Relaxed point defects in GeNbAs (P4/nmm)

Each is one defect in a periodic cell, named by the atoms that it adds and removes. Nearby atoms may have rearranged, and its site needn't be the most stable one. Unless it was free, the lattice is the bulk crystal's, which may come from another functional.

One interstitial H atom (As4Ge4HNb4), relaxed in r2SCAN with the lattice free:
13
Lattice="-3.6007 -3.6007 0 -7.206 0.0045 -0.0026 18.0119 -0.0083 -8.1202" pbc="T T T"
Ge 9.853 -2.683 -8.054
Ge 13.454 -2.689 -8.052
Ge 11.653 -0.882 -8.054
Ge 15.26 -0.883 -8.052
Nb 4.448 -2.678 -5.978
Nb 8.048 -2.678 -5.973
As 9.861 -0.891 -5.247
As 6.251 -0.881 -4.894
H 2.374 -0.605 -3.73
As 0.844 -2.676 -3.07
As -2.791 -2.641 -3.072
Nb -0.954 -0.877 -2.036
Nb 2.646 -0.877 -1.952
